Relaxed surfaces of HfC (Fm-3m)

Miller indices refer to the conventional cell with roughly a = 4.6 Å. A slab's termination, or an adsorbate's site, needn't be the most stable one. Unless it was free, the lattice is the bulk crystal's, which may come from another functional.

A (100) slab (4 C and 4 Hf atoms), relaxed in RPBE:
8
Lattice="3.3081 0 0 0 3.3081 0 0 0 22.0175" pbc="T T F"
C 1.654 1.654 7.493
Hf 0 0 7.59
C 0 0 9.834
Hf 1.654 1.654 9.86
Hf 0 0 12.158
C 1.654 1.654 12.183
Hf 1.654 1.654 14.427
C 0 0 14.525

A (100) slab with H added as an adsorbate (16 C, 1 H and 16 Hf atoms), relaxed in RPBE with the first 16 atoms held:
33
Lattice="6.6162 0 0 0 6.6162 0 0 0 22.0175" pbc="T T F"
C 1.654 1.654 6.243
C 4.962 1.654 6.243
C 1.654 4.962 6.243
C 4.962 4.962 6.243
Hf 0 0 6.34
Hf 3.308 0 6.34
Hf 0 3.308 6.34
Hf 3.308 3.308 6.34
C 0 0 8.584
C 3.308 0 8.584
Hf 1.654 1.654 8.61
Hf 4.962 1.654 8.61
C 0 3.308 8.584
C 3.308 3.308 8.584
Hf 1.654 4.962 8.61
Hf 4.962 4.962 8.61
Hf 0 0.001 10.908
Hf 3.308 0 10.902
C 1.651 1.651 10.948
C 4.965 1.651 10.948
Hf 0 3.309 10.902
Hf 3.308 3.308 10.882
C 1.651 4.965 10.948
C 4.965 4.965 10.948
Hf 1.683 1.684 13.161
Hf 4.933 1.684 13.161
Hf 1.683 4.934 13.161
Hf 4.933 4.934 13.161
C 0 0 13.337
C 3.308 0.001 13.278
C 0 3.31 13.278
C 3.308 3.308 13.275
H 0 0.008 14.464
